Relaxed point defects in ZrSi2O6 (P-31m)

Each is one defect in a periodic cell, named by the atoms that it adds and removes. Nearby atoms may have rearranged, and its site needn't be the most stable one. Unless it was free, the lattice is the bulk crystal's, which may come from another functional.

One O vacancy (O71Si24Zr12, charge +2), loosely relaxed in r2SCAN:
107
Lattice="9.2842 0 -4.547 -4.6421 8.0403 -4.547 4.6421 8.0403 4.547" pbc="T T T"
Si 2.318 6.717 -6.79
Si 2.315 9.365 -6.79
Si 7.039 6.513 -6.663
Si 7.037 9.567 -6.664
O 7.491 8.04 -6.015
O 5.299 4.053 -5.876
O 5.508 6.615 -5.873
O 5.507 9.465 -5.873
O 5.299 12.029 -5.876
O 7.803 2.529 -5.846
O 3.171 5.491 -5.843
O 0.836 6.598 -5.821
O -1.706 8.041 -5.779
O 2.962 8.041 -5.826
O 0.835 9.483 -5.819
O 3.172 10.589 -5.842
O 7.87 10.667 -5.752
O 7.801 13.55 -5.844
O 7.873 5.415 -5.748
Zr 6.914 3.925 -4.509
Zr 0.014 8.04 -4.522
Zr 4.613 8.041 -4.508
Zr 9.293 8.04 -4.536
Zr 6.915 12.155 -4.508
O 8.449 1.431 -3.251
O 4.015 3.999 -3.255
O 8.649 3.987 -3.272
O 6.131 5.459 -3.267
O 3.812 6.571 -3.255
O 8.445 6.579 -3.275
O 6.338 8.039 -3.283
O 3.812 9.507 -3.252
O 8.446 9.5 -3.272
O 1.49 10.601 -3.251
O 6.132 10.618 -3.27
O 4.015 12.079 -3.255
O 8.649 12.093 -3.272
O 8.455 14.652 -3.252
O 6.117 2.528 -3.228
O 1.49 5.477 -3.249
O -0.874 6.573 -3.211
O 1.698 8.039 -3.247
O -0.872 9.505 -3.209
O 6.116 13.554 -3.227
Si 2.313 1.326 -2.253
Si 4.633 2.661 -2.254
Si 9.278 2.657 -2.291
Si 0.054 5.326 -2.258
Si 4.654 5.342 -2.281
Si 9.271 5.334 -2.301
Si 2.336 6.703 -2.268
Si 6.971 6.695 -2.295
Si 2.333 9.377 -2.268
Si 6.968 9.385 -2.295
Si 4.657 10.738 -2.281
Si 9.274 10.745 -2.301
Si 0.055 10.753 -2.257
Si 4.63 13.419 -2.254
Si 9.277 13.424 -2.292
Si 2.316 14.754 -2.253
O 12.148 8.04 -1.354
O 0.819 1.418 -1.281
O 3.156 2.548 -1.287
O 0.676 3.987 -1.289
O 5.279 4.006 -1.289
O 3.171 5.468 -1.298
O 7.809 5.463 -1.315
O 0.849 6.581 -1.295
O 5.495 6.573 -1.315
O 10.117 6.561 -1.326
O 2.978 8.04 -1.296
O 7.6 8.041 -1.311
O 0.848 9.5 -1.292
O 5.494 9.508 -1.312
O 10.117 9.52 -1.322
O 3.171 10.613 -1.301
O 7.81 10.617 -1.318
O 0.675 12.094 -1.29
O 5.279 12.076 -1.29
O 3.155 13.534 -1.283
O 0.815 14.664 -1.287
Zr 13.656 8.041 -0.148
Zr 2.362 4.018 -0.024
Zr 6.967 4.04 0.001
Zr 4.679 8.039 -0.018
Zr 9.267 8.04 -0.012
Zr 6.97 12.041 0
Zr 2.362 12.062 -0.025
O 1.649 8.039 1.246
O 1.503 2.457 1.286
O 4.008 4.018 1.32
O 1.469 5.448 1.267
O 6.117 5.496 1.308
O 3.782 6.588 1.278
O 8.442 6.603 1.313
O 6.332 8.039 1.311
O 10.983 8.04 1.291
O 3.783 9.492 1.283
O 8.442 9.476 1.316
O 1.469 10.631 1.265
O 6.117 10.583 1.304
O 4.007 12.06 1.321
O 1.504 13.619 1.289
Si 2.284 6.665 2.208
Si 2.281 9.414 2.208
Si 4.639 5.378 2.277
Si 4.643 10.703 2.276

One Zr vacancy (O72Si24Zr11, charge -4), loosely relaxed in r2SCAN:
107
Lattice="9.2842 0 -4.547 -4.6421 8.0403 -4.547 4.6421 8.0403 4.547" pbc="T T T"
O 7.795 2.579 -5.871
O -1.66 8.04 -5.868
O 7.794 13.498 -5.867
O 5.282 4.034 -5.841
O 3.148 5.453 -5.783
O 7.792 5.483 -5.841
O 0.851 6.59 -5.844
O 5.477 6.595 -5.837
O 2.972 8.041 -5.834
O 7.631 8.041 -5.782
O 0.853 9.49 -5.841
O 5.477 9.487 -5.834
O 3.148 10.626 -5.784
O 7.793 10.599 -5.845
O 5.281 12.046 -5.841
Zr 6.999 3.957 -4.564
Zr -0.067 8.041 -4.562
Zr 4.643 8.04 -4.595
Zr 6.997 12.119 -4.562
O 6.08 2.576 -3.252
O 8.655 4.063 -3.252
O 6.126 5.47 -3.253
O -0.808 6.553 -3.252
O 1.679 8.039 -3.257
O 6.125 10.606 -3.257
O 8.655 12.016 -3.252
O 8.374 1.576 -3.226
O 3.998 4.023 -3.247
O 1.487 5.474 -3.245
O 3.803 6.585 -3.248
O 8.442 6.589 -3.247
O -2.825 8.039 -3.227
O 6.321 8.039 -3.247
O -0.81 9.526 -3.25
O 3.803 9.494 -3.245
O 8.442 9.489 -3.245
O 1.487 10.605 -3.248
O 3.999 12.055 -3.248
O 6.082 13.505 -3.25
O 8.377 14.507 -3.226
Si 7.004 1.346 -2.3
Si 9.259 2.647 -2.3
Si 4.643 2.67 -2.274
Si -0.01 5.354 -2.274
Si 4.641 5.358 -2.275
Si 9.292 5.354 -2.274
Si -2.334 6.741 -2.3
Si 2.323 6.7 -2.274
Si 6.965 6.7 -2.275
Si -2.338 9.339 -2.301
Si 2.32 9.379 -2.274
Si 6.962 9.38 -2.274
Si -0.007 10.725 -2.274
Si 4.644 10.721 -2.274
Si 9.295 10.726 -2.274
Si 4.641 13.409 -2.274
Si 9.256 13.432 -2.299
Si 7.007 14.735 -2.301
Si 2.278 1.345 -2.247
Si 0.029 2.647 -2.249
Si 11.622 6.74 -2.247
Si 11.619 9.338 -2.249
Si 0.027 13.432 -2.247
Si 2.281 14.733 -2.247
O 0.908 1.572 -1.323
O 3.203 2.575 -1.298
O 5.285 4.024 -1.3
O 0.63 4.062 -1.296
O 3.16 5.473 -1.292
O 7.798 5.475 -1.3
O 0.843 6.589 -1.303
O 5.482 6.586 -1.304
O 10.095 6.554 -1.298
O 2.963 8.04 -1.301
O 7.606 8.04 -1.292
O 12.111 8.04 -1.322
O 0.843 9.491 -1.301
O 5.481 9.494 -1.301
O 10.093 9.526 -1.296
O 3.159 10.609 -1.296
O 7.798 10.606 -1.303
O 0.631 12.017 -1.297
O 5.285 12.056 -1.301
O 3.204 13.502 -1.296
O 0.91 14.505 -1.323
Zr 2.289 3.961 0.015
Zr 6.964 4.019 -0.002
Zr 0 8.039 0
Zr 4.643 8.039 0.045
Zr 9.351 8.039 0.013
Zr 2.285 12.122 0.019
Zr 6.964 12.06 -0.001
O 6.136 5.452 1.236
O 1.655 8.038 1.233
O 6.137 10.626 1.234
O 1.491 2.581 1.318
O 4.004 4.032 1.293
O 1.492 5.481 1.296
O 3.808 6.592 1.286
O 8.432 6.589 1.292
O 6.313 8.038 1.286
O 10.945 8.04 1.319
O 3.808 9.485 1.287
O 8.434 9.488 1.296
O 1.493 10.596 1.293
O 4.004 12.045 1.292
O 1.491 13.499 1.322

One Zr vacancy (O72Si24Zr11, charge -3, atomic moments summing to 0.9 μB), loosely relaxed in r2SCAN:
107
Lattice="9.2842 0 -4.547 -4.6421 8.0403 -4.547 4.6421 8.0403 4.547" pbc="T T T"
O 7.795 2.58 -5.869
O -1.662 8.04 -5.864
O 7.794 13.5 -5.863
O 5.281 4.032 -5.841
O 3.149 5.456 -5.791
O 7.794 5.483 -5.841
O 0.851 6.589 -5.846
O 5.475 6.597 -5.844
O 2.975 8.04 -5.842
O 7.627 8.041 -5.79
O 0.851 9.491 -5.842
O 5.476 9.484 -5.842
O 3.15 10.624 -5.794
O 7.795 10.598 -5.846
O 5.281 12.049 -5.842
Zr 6.994 3.968 -4.563
Zr -0.054 8.04 -4.563
Zr 4.643 8.04 -4.579
Zr 6.99 12.105 -4.564
Zr 2.322 4.02 -4.548
O 6.089 2.573 -3.252
O 8.653 4.054 -3.252
O 6.125 5.472 -3.253
O -0.815 6.56 -3.253
O 1.68 8.039 -3.256
O -0.816 9.518 -3.25
O 6.124 10.605 -3.256
O 8.652 12.026 -3.253
O 6.092 13.507 -3.25
O 8.379 1.567 -3.233
O 4 4.022 -3.247
O 1.485 5.475 -3.245
O 3.804 6.585 -3.249
O 8.443 6.588 -3.247
O -2.838 8.039 -3.233
O 6.322 8.039 -3.249
O 3.803 9.494 -3.246
O 8.442 9.492 -3.245
O 1.485 10.604 -3.249
O 4.001 12.056 -3.249
O 8.383 14.517 -3.233
Si 2.287 1.343 -2.253
Si 6.994 1.343 -2.296
Si 0.022 2.654 -2.255
Si 4.643 2.673 -2.274
Si 9.266 2.654 -2.296
Si -0.008 5.355 -2.274
Si 4.641 5.358 -2.275
Si 9.29 5.356 -2.274
Si -2.332 6.732 -2.294
Si 2.323 6.7 -2.274
Si 6.966 6.7 -2.275
Si 11.62 6.73 -2.254
Si -2.335 9.347 -2.296
Si 2.319 9.38 -2.273
Si 6.963 9.379 -2.274
Si 11.616 9.35 -2.257
Si -0.005 10.724 -2.274
Si 4.643 10.721 -2.273
Si 9.293 10.725 -2.274
Si 0.019 13.425 -2.252
Si 4.642 13.407 -2.274
Si 9.262 13.425 -2.294
Si 2.291 14.736 -2.252
Si 6.998 14.736 -2.296
O 0.9 1.56 -1.316
O 3.192 2.572 -1.298
O 5.283 4.023 -1.299
O 0.633 4.052 -1.296
O 3.161 5.475 -1.291
O 7.801 5.477 -1.299
O 0.843 6.587 -1.303
O 5.482 6.585 -1.302
O 10.103 6.563 -1.298
O 2.963 8.041 -1.299
O 7.604 8.04 -1.291
O 12.126 8.041 -1.316
O 0.842 9.492 -1.3
O 5.482 9.495 -1.298
O 10.101 9.519 -1.296
O 3.16 10.608 -1.295
O 7.8 10.604 -1.302
O 0.632 12.026 -1.297
O 5.284 12.057 -1.301
O 3.196 13.506 -1.296
O 0.906 14.512 -1.316
Zr 2.295 3.973 0.016
Zr 6.964 4.019 -0.002
Zr -0.001 8.04 -0.001
Zr 4.643 8.038 0.028
Zr 9.337 8.039 0.015
Zr 2.29 12.114 0.016
O 6.134 5.456 1.246
O 1.66 8.038 1.243
O 6.135 10.622 1.243
O 1.491 2.579 1.314
O 4.005 4.031 1.293
O 1.49 5.482 1.297
O 3.81 6.596 1.294
O 8.433 6.588 1.293
O 6.31 8.039 1.294
O 10.946 8.039 1.314
O 3.81 9.482 1.295
O 8.434 9.491 1.297
O 1.49 10.597 1.292
O 4.004 12.047 1.292
O 1.49 13.5 1.32

One Si vacancy (O72Si23Zr12, charge -4), relaxed in r2SCAN:
107
Lattice="9.2842 0 -4.547 -4.6421 8.0403 -4.547 4.6421 8.0403 4.547" pbc="T T T"
Si 4.641 5.361 -6.821
Si 6.972 6.7 -6.807
Si 6.908 9.413 -6.821
O 7.816 2.555 -5.889
O 7.81 5.474 -5.863
O 2.936 8.023 -5.855
O 7.674 8.01 -5.863
O 0.779 9.453 -5.861
O 7.83 10.595 -5.857
O 5.274 4.034 -5.843
O 3.155 5.483 -5.84
O 0.834 6.57 -5.827
O 5.485 6.588 -5.85
O -1.697 8.034 -5.849
O 7.803 13.521 -5.846
O 5.627 9.369 -5.72
O 2.981 10.547 -5.724
O 5.321 12.251 -5.72
Zr 4.647 8.159 -4.615
Zr 2.418 11.996 -4.616
Zr 6.86 12.009 -4.617
Zr 9.276 0.119 -4.478
Zr 2.36 4.044 -4.547
Zr 7.067 3.967 -4.479
Zr 9.262 8.029 -4.547
Zr 0 8.066 -4.547
O 8.302 1.33 -3.371
O 8.605 4.211 -3.374
O 4.004 4.013 -3.255
O 1.482 5.472 -3.259
O -0.834 6.567 -3.271
O 3.808 6.573 -3.251
O 8.653 12.073 -3.251
O 6.094 2.553 -3.24
O 6.126 5.478 -3.245
O 8.452 6.662 -3.232
O -2.936 8.022 -3.241
O 1.698 8.034 -3.245
O 6.324 8.048 -3.232
O -0.777 9.452 -3.232
O 3.798 9.514 -3.205
O 8.442 9.514 -3.243
O 1.487 10.601 -3.232
O 6.111 10.595 -3.206
O 4.017 12.057 -3.206
O 6.116 13.513 -3.23
O 8.44 14.625 -3.248
Si 7.016 1.372 -2.274
Si 4.636 2.675 -2.26
Si 9.283 5.299 -2.273
Si -0.005 5.362 -2.287
Si 4.641 5.361 -2.274
Si 2.351 6.685 -2.274
Si 6.966 6.71 -2.287
Si 11.604 6.71 -2.26
Si 2.318 9.385 -2.259
Si 6.961 9.377 -2.26
Si 0.007 10.716 -2.287
Si 9.285 10.756 -2.274
Si 4.646 13.403 -2.261
Si 6.955 14.74 -2.287
Si 4.642 10.723 -2.23
O 0.844 1.472 -1.341
O 3.154 2.562 -1.317
O 0.625 4.017 -1.341
O 5.279 4.018 -1.299
O 3.176 5.479 -1.296
O 7.799 5.508 -1.307
O 0.854 6.576 -1.304
O 5.489 6.589 -1.295
O 10.117 6.663 -1.315
O 2.965 8.045 -1.287
O 12.244 8.049 -1.316
O 7.59 8.057 -1.277
O 0.859 9.502 -1.277
O 5.476 9.493 -1.264
O 10.127 9.517 -1.303
O 3.158 10.615 -1.265
O 7.799 10.61 -1.288
O 0.638 12.054 -1.293
O 5.289 12.06 -1.264
O 3.162 13.514 -1.287
O 0.835 14.614 -1.297
Zr 4.644 7.995 0
Zr 9.306 8.029 -0.001
Zr 2.282 12.087 -0.001
Zr 2.224 3.958 0.069
O 1.663 2.505 1.173
O 4.005 4.019 1.299
O 1.484 5.506 1.31
O 6.11 5.479 1.296
O 3.794 6.588 1.292
O 8.429 6.575 1.302
O 6.32 8.044 1.286
O 10.896 8.01 1.313
O 1.694 8.055 1.277
O 3.808 9.491 1.264
O 8.426 9.5 1.279
O 1.485 10.608 1.286
O 6.125 10.613 1.263
O 3.995 12.059 1.263
O 1.487 13.521 1.294
Si 4.643 10.722 2.23
Si 4.643 5.362 2.273
Si 6.935 6.685 2.273
Si 2.322 9.377 2.259
Si 6.966 9.385 2.26

One Si vacancy (O72Si23Zr12, charge -3, atomic moments summing to 0.9 μB), loosely relaxed in r2SCAN:
107
Lattice="9.2842 0 -4.547 -4.6421 8.0403 -4.547 4.6421 8.0403 4.547" pbc="T T T"
Si 6.966 6.701 -6.808
Si 6.919 9.416 -6.837
O 7.812 2.56 -5.886
O 7.803 5.475 -5.855
O 2.944 8.021 -5.853
O 7.651 8.026 -5.855
O 0.787 9.457 -5.859
O 7.83 10.6 -5.861
O 5.279 4.031 -5.84
O 3.155 5.479 -5.841
O 0.837 6.571 -5.831
O 5.482 6.587 -5.846
O -1.695 8.038 -5.848
O 7.809 13.524 -5.843
O 5.626 9.387 -5.735
O 2.99 10.543 -5.723
O 5.321 12.242 -5.718
Zr 0.001 8.057 -4.553
Zr 4.63 8.138 -4.605
Zr 2.412 12 -4.616
Zr 6.881 12.014 -4.61
Zr 9.276 0.111 -4.479
Zr 2.352 4.039 -4.548
Zr 7.041 3.962 -4.491
Zr 9.281 8.04 -4.546
O 8.303 1.34 -3.37
O 8.62 4.201 -3.36
O 4.001 4.015 -3.253
O 1.478 5.477 -3.257
O -0.838 6.574 -3.261
O 3.808 6.579 -3.255
O 8.651 12.068 -3.25
O 8.441 14.62 -3.251
O 6.096 2.561 -3.24
O 6.123 5.476 -3.249
O 8.453 6.635 -3.24
O -2.941 8.023 -3.242
O 1.696 8.036 -3.247
O 6.32 8.042 -3.24
O -0.785 9.458 -3.237
O 3.801 9.507 -3.209
O 8.44 9.509 -3.246
O 1.487 10.603 -3.233
O 6.114 10.595 -3.214
O 4.012 12.055 -3.21
O 6.119 13.51 -3.231
Si 7.014 1.371 -2.273
Si 4.637 2.679 -2.258
Si 9.291 5.306 -2.258
Si -0.008 5.361 -2.283
Si 4.638 5.36 -2.274
Si 2.345 6.69 -2.274
Si 6.963 6.704 -2.287
Si 11.609 6.709 -2.258
Si 2.318 9.385 -2.261
Si 6.958 9.375 -2.264
Si 0.008 10.722 -2.289
Si 9.286 10.748 -2.273
Si 4.645 13.399 -2.263
Si 9.281 13.399 -2.274
Si 6.959 14.739 -2.289
Si 4.644 10.722 -2.235
O 0.841 1.47 -1.337
O 3.153 2.566 -1.316
O 0.627 4.02 -1.333
O 5.275 4.022 -1.297
O 3.17 5.48 -1.297
O 7.797 5.504 -1.306
O 0.849 6.577 -1.302
O 5.486 6.589 -1.301
O 10.118 6.653 -1.312
O 2.962 8.044 -1.287
O 7.594 8.05 -1.286
O 12.246 8.049 -1.314
O 0.853 9.5 -1.28
O 5.478 9.491 -1.268
O 10.127 9.513 -1.301
O 3.16 10.611 -1.269
O 7.801 10.604 -1.291
O 0.641 12.056 -1.294
O 5.288 12.059 -1.266
O 3.164 13.517 -1.285
O 0.838 14.62 -1.296
Zr 4.645 8.002 0.002
Zr 9.299 8.035 0.004
Zr 2.287 12.084 -0.001
Zr 2.238 3.973 0.063
O 1.656 2.509 1.17
O 4.011 4.023 1.295
O 1.488 5.503 1.314
O 6.115 5.478 1.296
O 3.797 6.589 1.293
O 8.433 6.575 1.3
O 6.324 8.044 1.285
O 10.903 8.016 1.313
O 1.69 8.051 1.28
O 3.805 9.493 1.268
O 8.429 9.502 1.283
O 1.483 10.605 1.286
O 6.124 10.613 1.265
O 3.994 12.061 1.268
O 1.485 13.519 1.301
Si 4.644 10.724 2.234
Si 4.646 5.364 2.273
Si 6.94 6.689 2.273
Si 2.322 9.377 2.261
Si 6.963 9.386 2.262

One interstitial O atom (O73Si24Zr12, charge -2), loosely relaxed in r2SCAN:
109
Lattice="9.2842 0 -4.547 -4.6421 8.0403 -4.547 4.6421 8.0403 4.547" pbc="T T T"
Si 2.322 6.715 -6.757
Si 2.321 9.362 -6.75
Si 6.952 6.759 -6.746
O 5.273 3.98 -5.888
O 3.12 5.422 -5.862
O 7.832 5.517 -5.86
O 5.384 6.463 -5.869
O -1.659 8.042 -5.857
O 5.452 9.604 -5.883
O 7.835 10.552 -5.869
O 5.275 12.098 -5.886
O 7.799 2.537 -5.829
O 0.829 6.601 -5.841
O 3.008 8.037 -5.821
O 0.831 9.48 -5.833
O 3.142 10.641 -5.849
O 7.794 13.54 -5.828
O 6.967 7.943 -5.246
Zr 6.913 4.009 -4.567
Zr 4.901 8.04 -4.588
Zr 6.908 12.063 -4.564
Zr -0.117 8.018 -4.35
O -0.894 6.193 -3.541
O -0.922 9.873 -3.525
O 6.133 2.549 -3.257
O 4.036 4.01 -3.288
O 8.603 4.04 -3.28
O 1.528 5.428 -3.271
O 3.833 6.588 -3.252
O 8.426 6.61 -3.26
O 1.694 8.042 -3.275
O 8.419 9.471 -3.267
O 1.517 10.649 -3.274
O 8.608 12.033 -3.29
O 4.033 12.072 -3.29
O 6.124 13.531 -3.264
O 8.415 14.606 -3.259
O 8.423 1.466 -3.248
O 6.133 5.497 -3.24
O -3.016 8.047 -3.222
O 3.834 9.498 -3.241
O 6.13 10.59 -3.234
O 6.246 8.048 -3.01
Si 4.663 2.65 -2.29
Si 9.252 2.714 -2.302
Si 0.033 5.287 -2.306
Si 4.639 5.358 -2.282
Si 9.286 5.385 -2.342
Si 2.347 6.69 -2.3
O -0.93 8.042 -2.274
Si -2.293 9.401 -2.348
Si 2.345 9.398 -2.29
Si 4.635 10.728 -2.269
Si 9.295 10.693 -2.348
Si 0.047 10.801 -2.294
Si 4.655 13.432 -2.297
Si 9.239 13.356 -2.31
Si 0.025 2.624 -2.218
Si 6.98 6.706 -2.211
Si 6.976 9.381 -2.205
Si 0.018 13.454 -2.221
O 3.158 2.564 -1.392
O 0.854 6.543 -1.36
O 0.855 9.542 -1.352
O 3.153 13.524 -1.402
O 0.861 1.416 -1.271
O 0.671 3.987 -1.27
O 5.266 4 -1.301
O 3.171 5.462 -1.301
O 7.826 5.476 -1.305
O 10.122 6.585 -1.345
O 2.969 8.042 -1.313
O 12.198 8.041 -1.315
O 10.123 9.494 -1.347
O 3.167 10.63 -1.298
O 7.833 10.602 -1.309
O 0.673 12.103 -1.27
O 5.261 12.09 -1.298
O 0.858 14.664 -1.281
O 5.5 6.528 -1.23
O 7.645 8.042 -1.223
O 5.502 9.564 -1.215
Zr -0.232 8.041 -0.226
Zr 2.445 3.904 0.018
Zr 6.962 4.063 0
Zr 4.617 8.04 -0.017
Zr 9.371 8.042 -0.018
Zr 13.818 8.034 0.009
Zr 6.962 12.014 -0.002
Zr 2.452 12.237 0.048
O 8.461 6.61 1.248
O 1.66 8.038 1.227
O 1.498 10.628 1.249
O 1.422 2.599 1.26
O 4.046 4.141 1.338
O 1.493 5.456 1.255
O 6.126 5.516 1.295
O 3.814 6.622 1.314
O 6.324 8.042 1.286
O 10.996 8.04 1.317
O 3.817 9.455 1.319
O 8.462 9.476 1.257
O 6.13 10.567 1.302
O 4.049 11.93 1.34
O 1.429 13.512 1.294
Si 2.294 6.713 2.198
Si 6.983 6.728 2.237
Si 2.292 9.369 2.192
Si 6.983 9.357 2.245

One interstitial O atom (O73Si24Zr12, charge -1, atomic moments summing to 0.9 μB), loosely relaxed in r2SCAN:
109
Lattice="9.2842 0 -4.547 -4.6421 8.0403 -4.547 4.6421 8.0403 4.547" pbc="T T T"
Si 2.368 6.709 -6.812
Si 2.364 9.373 -6.813
O 5.517 6.588 -5.986
O 5.515 9.493 -5.981
O 7.799 2.567 -5.869
O 5.312 4.038 -5.883
O 3.19 5.47 -5.864
O 7.806 5.517 -5.921
O 0.866 6.588 -5.877
O -1.657 8.042 -5.882
O 3.019 8.041 -5.853
O 0.866 9.493 -5.876
O 3.189 10.612 -5.866
O 7.807 10.567 -5.923
O 5.31 12.045 -5.882
O 7.799 13.515 -5.865
Zr 6.972 4.05 -4.575
Zr 0.025 8.043 -4.588
O 6.972 8.033 -4.573
Zr 9.048 8.042 -4.601
Zr 6.972 12.032 -4.574
Zr 4.895 8.038 -4.545
O -0.828 6.465 -3.442
O -2.987 8.041 -3.439
O -0.83 9.615 -3.436
O 8.446 1.475 -3.295
O 6.145 2.566 -3.283
O 4.02 4.023 -3.292
O 8.632 4.037 -3.265
O 1.504 5.477 -3.273
O 3.832 6.59 -3.256
O 1.683 8.04 -3.281
O 3.833 9.49 -3.251
O 1.504 10.602 -3.278
O 8.632 12.043 -3.266
O 4.02 12.057 -3.292
O 6.144 13.516 -3.279
O 8.447 14.604 -3.299
O 6.136 5.514 -3.226
O 8.428 6.588 -3.165
O 8.424 9.493 -3.164
O 6.136 10.568 -3.228
O 6.121 8.042 -2.802
Si -2.309 6.681 -2.475
Si -2.312 9.402 -2.473
Si 4.658 2.673 -2.322
Si 9.293 2.684 -2.324
Si 0.014 5.361 -2.314
Si 4.642 5.358 -2.289
Si 9.292 5.357 -2.276
Si 2.331 6.714 -2.3
Si 2.328 9.367 -2.301
Si 0.017 10.722 -2.313
Si 4.644 10.723 -2.289
Si 9.294 10.724 -2.276
Si 4.654 13.409 -2.321
Si 9.291 13.396 -2.326
Si 6.97 6.68 -2.129
Si 6.967 9.404 -2.128
O -1.465 8.042 -1.797
O 0.841 1.448 -1.321
O 3.166 2.57 -1.349
O 0.637 4.026 -1.31
O 5.273 3.99 -1.325
O 3.154 5.478 -1.325
O 0.825 6.593 -1.349
O 10.141 6.565 -1.305
O 2.976 8.042 -1.32
O 12.208 8.042 -1.344
O 0.826 9.49 -1.344
O 10.139 9.516 -1.304
O 3.154 10.604 -1.329
O 7.835 10.639 -1.252
O 0.638 12.057 -1.311
O 5.272 12.094 -1.324
O 3.164 13.512 -1.347
O 0.84 14.635 -1.324
O 7.834 5.444 -1.249
O 5.488 6.464 -1.165
O 7.643 8.042 -1.164
O 5.488 9.621 -1.16
Zr 13.853 8.041 -0.055
Zr 2.362 4.035 -0.044
Zr 6.938 4.006 -0.009
Zr 4.635 8.039 -0.014
Zr 9.375 8.041 0.001
Zr 2.362 12.044 -0.044
Zr 6.937 12.076 -0.009
O 1.466 2.597 1.196
O 1.467 13.484 1.196
O 4.028 4.051 1.27
O 1.47 5.47 1.266
O 6.135 5.471 1.295
O 3.795 6.59 1.273
O 8.46 6.594 1.267
O 1.64 8.039 1.252
O 6.317 8.04 1.281
O 11.021 8.04 1.289
O 3.793 9.493 1.275
O 8.461 9.487 1.269
O 1.469 10.61 1.263
O 6.136 10.61 1.293
O 4.029 12.03 1.27
Si 2.297 6.709 2.211
Si 6.973 6.705 2.247
Si 2.293 9.372 2.211
Si 6.971 9.377 2.247
Si 4.643 5.369 2.267
Si 4.646 10.713 2.266

One interstitial Zr atom (O72Si24Zr13, charge +4), relaxed in r2SCAN:
109
Lattice="9.2842 0 -4.547 -4.6421 8.0403 -4.547 4.6421 8.0403 4.547" pbc="T T T"
Si 4.678 5.316 -6.767
Si 6.968 6.664 -6.788
Si 2.32 9.356 -6.821
Si 6.96 9.388 -6.476
O 7.812 2.576 -5.863
O 0.845 6.495 -5.91
O -1.616 8.035 -5.891
O 0.79 9.457 -5.866
O 5.289 3.999 -5.822
O 3.164 5.466 -5.822
O 7.845 5.48 -5.837
O 5.487 6.572 -5.823
O 2.864 8 -5.789
O 7.573 8.008 -5.774
O 5.46 9.54 -5.771
O 3.138 10.573 -5.836
O 7.848 10.606 -5.772
O 5.266 12.065 -5.823
O 7.812 13.62 -5.791
Zr 0.372 7.825 -4.552
Zr -2.314 9.373 -4.55
Zr 6.979 4.015 -4.548
Zr 4.633 8.019 -4.494
Zr 9.305 8.044 -4.495
Zr 6.95 12.081 -4.494
O 6.144 2.53 -3.26
O 4.017 4.024 -3.276
O 6.145 5.48 -3.271
O 1.47 5.577 -3.302
O 3.811 6.59 -3.273
O 6.318 8.047 -3.253
O 8.439 9.491 -3.252
O 6.129 10.605 -3.255
O 3.992 12.036 -3.276
O 6.119 13.505 -3.277
O 8.487 1.415 -3.227
O 8.645 4.008 -3.236
O -0.831 6.65 -3.233
O 8.439 6.584 -3.231
O -3.024 8.039 -3.206
O 1.753 8.084 -3.185
O -0.809 9.449 -3.199
O 3.801 9.496 -3.228
O 1.469 10.614 -3.234
O 8.645 12.061 -3.231
O 8.443 14.542 -3.188
Si 4.68 2.697 -2.311
Si 0.02 5.376 -2.276
Si 4.696 5.353 -2.328
Si 2.361 6.726 -2.272
Si 6.962 6.713 -2.273
Si 11.564 6.728 -2.275
Si 6.961 9.381 -2.274
Si 4.651 10.715 -2.276
Si 9.273 10.717 -2.274
Si 4.604 13.353 -2.332
Si 6.963 14.694 -2.276
Si 9.244 2.698 -2.238
Si 9.224 5.354 -2.22
Si 2.341 9.435 -2.218
Si 0.032 10.749 -2.239
O 3.129 2.615 -1.356
O 3.23 5.518 -1.359
O 12.169 8.086 -1.361
O 0.811 1.409 -1.341
O 0.697 4.001 -1.318
O 5.28 4.008 -1.315
O 7.777 5.481 -1.275
O 5.481 6.586 -1.319
O 10.111 6.59 -1.275
O 2.97 8.049 -1.271
O 7.605 8.048 -1.294
O 0.85 9.513 -1.272
O 5.485 9.491 -1.295
O 10.123 9.501 -1.318
O 3.176 10.626 -1.277
O 7.794 10.608 -1.296
O 0.619 12.101 -1.29
O 5.279 12.06 -1.32
O 3.15 13.521 -1.316
O 0.827 14.688 -1.319
O 0.918 6.531 -1.248
Zr 4.619 8.045 -0.052
Zr 9.294 8.02 -0.056
Zr 6.975 12.084 -0.056
Zr 6.94 4.011 -0.001
Zr 2.316 4.442 0.002
Zr 13.558 7.832 -0.001
Zr 2.32 12.082 -0.001
O 3.72 6.53 1.244
O 6.35 8.007 1.227
O 11.056 8 1.243
O 8.464 9.537 1.221
O 6.074 10.603 1.22
O 1.512 2.612 1.346
O 3.941 4.001 1.316
O 6.081 5.478 1.287
O 8.437 6.569 1.271
O 1.67 8.052 1.272
O 3.791 9.511 1.276
O 1.463 10.626 1.274
O 4.021 12.1 1.287
O 1.492 13.522 1.315
O 1.407 5.526 1.358
Si 6.964 9.388 1.923
Si 6.958 6.661 2.238
Si 2.297 9.437 2.218
Si 4.609 10.749 2.239
Si 4.619 5.377 2.273
